Relaxed crystal structures

CsK2BS3 (Pmmn), relaxed in r2SCAN+rVV10:
{"group": "Pmmn", "origin": 2, "cell": {"a": 7.397, "b": 7.825, "c": 7.376}, "sites": [["Cs", "2a", 0.25, 0.25, 0.0694], ["K", "4e", 0.25, 0.5273, 0.6141], ["B", "2b", 0.25, 0.75, 0.2014], ["S", "2b", 0.25, 0.75, 0.9552], ["S", "4f", 0.536, 0.25, 0.6723]]}

KPr2AgS4 (Cmcm), relaxed in r2SCAN+rVV10:
{"group": "Cmcm", "cell": {"a": 4.162, "b": 13.788, "c": 14.413}, "sites": [["K", "4c", 0, 0.115, 0.25], ["Ag", "4c", 0, 0.8412, 0.25], ["Pr", "8f", 0, 0.3673, 0.0654], ["S", "4a", 0, 0, 0], ["S", "4c", 0, 0.4456, 0.25], ["S", "8f", 0, 0.2669, 0.6087]]}

K2PdS2 (Immm), relaxed in r2SCAN:
{"group": "Immm", "cell": {"a": 3.614, "b": 7.142, "c": 9.363}, "sites": [["K", "4i", 0, 0, 0.3085], ["Pd", "2b", 0, 0.5, 0.5], ["S", "4g", 0, 0.2172, 0]]}
